Relaxed structures: Fm-3m Li2S(111) on Fd-3m Si(111)

1 cell of Li2S(111) on 1 of Si(111), with [1-10] along [10-1]; the film is strained by −4.0% and −4.0% in the plane and +1.7% along its normal. The learned potential PET-MAD placed the film on the substrate, for up to three pairs of terminations. DFT then relaxed up to 6 Å on each side of the interface, with the rest of the substrate held and the rest of the film rigid, and the same atoms of each slab alone.

The interface (1 H, 12 Li, 6 S and 16 Si atoms), relaxed in r2SCAN+rVV10:
35
Lattice="3.8403 0 0 -1.9202 3.3258 0 0 0 57.6" pbc="T T F"
H 0.012 0.006 6.55
Si 0.009 0.004 8.043
Si 1.928 1.111 8.8
Si 1.929 1.112 11.149
Si 0.01 2.22 11.928
Si 0 2.217 14.275
Si 0 0 15.059
Si 0 0 17.41
Si 1.92 1.109 18.194
Si 1.92 1.109 20.546
Si 0 2.217 21.33
Si 0 2.217 23.682
Si 0 0 24.465
Si 1.918 3.324 26.824
Si 1.916 1.107 27.598
Si 1.895 1.112 29.96
Si -0.021 2.217 30.667
Li 2.505 0.753 32.857
S -1.34 2.972 33.697
Li 0.585 1.86 34.558
Li -1.324 2.962 36.184
S 0.596 1.853 37.028
Li 2.517 0.744 37.893
Li 0.597 1.852 39.509
S 2.516 0.744 40.363
Li -1.324 2.961 41.217
Li 2.517 0.744 42.833
S -1.324 2.961 43.687
Li 0.596 1.853 44.541
Li -1.324 2.961 46.157
S 0.595 1.852 46.995
Li 2.515 0.742 47.855
Li 0.603 1.857 49.451
S 2.52 0.745 50.34
Li -1.321 2.962 51.076

The strained slab of Fm-3m Li2S(111) alone (12 Li and 6 S atoms), relaxed in r2SCAN+rVV10:
18
Lattice="3.8403 0 0 -1.9202 3.3258 0 0 0 32" pbc="T T F"
Li 2.521 0.739 6.956
S -1.319 2.957 7.686
Li 0.602 1.85 8.572
Li -1.319 2.955 10.163
S 0.601 1.848 11.024
Li 2.522 0.739 11.862
Li 0.602 1.848 13.478
S 2.522 0.739 14.332
Li -1.319 2.957 15.186
Li 2.522 0.739 16.802
S -1.319 2.956 17.656
Li 0.601 1.848 18.51
Li -1.319 2.956 20.126
S 0.6 1.847 20.963
Li 2.52 0.738 21.824
Li 0.608 1.852 23.42
S 2.525 0.74 24.308
Li -1.316 2.957 25.044
